Relaxed crystal structures

ThZnAsN (P4/nmm), relaxed in r2SCAN+rVV10:
{"group": "P4/nmm", "origin": 2, "cell": {"a": 4.059, "c": 9.046}, "sites": [["Th", "2c", 0.25, 0.25, 0.1281], ["Zn", "2b", 0.75, 0.25, 0.5], ["As", "2c", 0.25, 0.25, 0.6712], ["N", "2a", 0.75, 0.25, 0]]}

ThZnAsN (R-3m), relaxed in r2SCAN+rVV10:
{"group": "R-3m", "cell": {"a": 4.054, "c": 31.957}, "sites": [["Th", "6c", 0, 0, 0.3787], ["Zn", "6c", 0, 0, 0.1954], ["As", "6c", 0, 0, 0.1138], ["N", "6c", 0, 0, 0.3052]]}

Th2CdZnAs2N2 (R3m), relaxed in r2SCAN+rVV10:
{"group": "R3m", "cell": {"a": 4.109, "c": 32.67}, "sites": [["Th", "3a", 0, 0, 0.3769], ["Th", "3a", 0, 0, 0.6224], ["Zn", "3a", 0, 0, 0.1983], ["Cd", "3a", 0, 0, 0.805], ["As", "3a", 0, 0, 0.1073], ["As", "3a", 0, 0, 0.8878], ["N", "3a", 0, 0, 0.3046], ["N", "3a", 0, 0, 0.6926]]}

Th2CdZnAs2N2 (P2/m), relaxed in r2SCAN+rVV10:
{"group": "P2/m", "cell": {"a": 7.145, "b": 4.11, "c": 11.063, "beta": 102.47}, "sites": [["Th", "2m", 0.3781, 0, 0.1331], ["Th", "2n", 0.8777, 0.5, 0.1321], ["Zn", "2m", 0.1961, 0, 0.5876], ["Cd", "2n", 0.6947, 0.5, 0.5876], ["As", "2m", 0.0959, 0, 0.3327], ["As", "2n", 0.6237, 0.5, 0.331], ["N", "2m", 0.3069, 0, 0.9186], ["N", "2n", 0.805, 0.5, 0.9164]]}

Th2CdZnAs2N2 (R-3m), relaxed in r2SCAN+rVV10:
{"group": "R-3m", "cell": {"a": 4.112, "c": 64.91}, "sites": [["Th", "6c", 0, 0, 0.0592], ["Th", "6c", 0, 0, 0.4368], ["Zn", "6c", 0, 0, 0.3477], ["Cd", "6c", 0, 0, 0.1522], ["As", "6c", 0, 0, 0.1972], ["As", "6c", 0, 0, 0.3075], ["N", "6c", 0, 0, 0.0951], ["N", "6c", 0, 0, 0.4009]]}

ZnThN2 (R-3m), relaxed in r2SCAN+rVV10:
{"group": "R-3m", "cell": {"a": 3.824, "c": 27.613}, "sites": [["Th", "6c", 0, 0, 0.3888], ["Zn", "6c", 0, 0, 0.1933], ["N", "6c", 0, 0, 0.1187], ["N", "6c", 0, 0, 0.3004]]}

Th2CdZnAs2N2 (P4/nmm), relaxed in r2SCAN+rVV10:
{"group": "P4/nmm", "origin": 2, "cell": {"a": 4.115, "c": 18.339}, "sites": [["Th", "2c", 0.25, 0.25, 0.8182], ["Th", "2c", 0.25, 0.25, 0.3058], ["Zn", "2a", 0.75, 0.25, 0], ["Cd", "2b", 0.75, 0.25, 0.5], ["As", "2c", 0.25, 0.25, 0.0834], ["As", "2c", 0.25, 0.25, 0.5993], ["N", "4f", 0.75, 0.25, 0.2437]]}

Th2CdZnAs2N2 (Pccm), relaxed in r2SCAN+rVV10:
{"group": "Pccm", "cell": {"a": 5.826, "b": 9.175, "c": 5.822}, "sites": [["Th", "4q", 0.25, 0.1238, 0], ["Zn", "2g", 0, 0.5, 0.25], ["Cd", "2h", 0.5, 0.5, 0.25], ["As", "4q", 0.2285, 0.6813, 0], ["N", "2e", 0, 0, 0.25], ["N", "2f", 0.5, 0, 0.25]]}
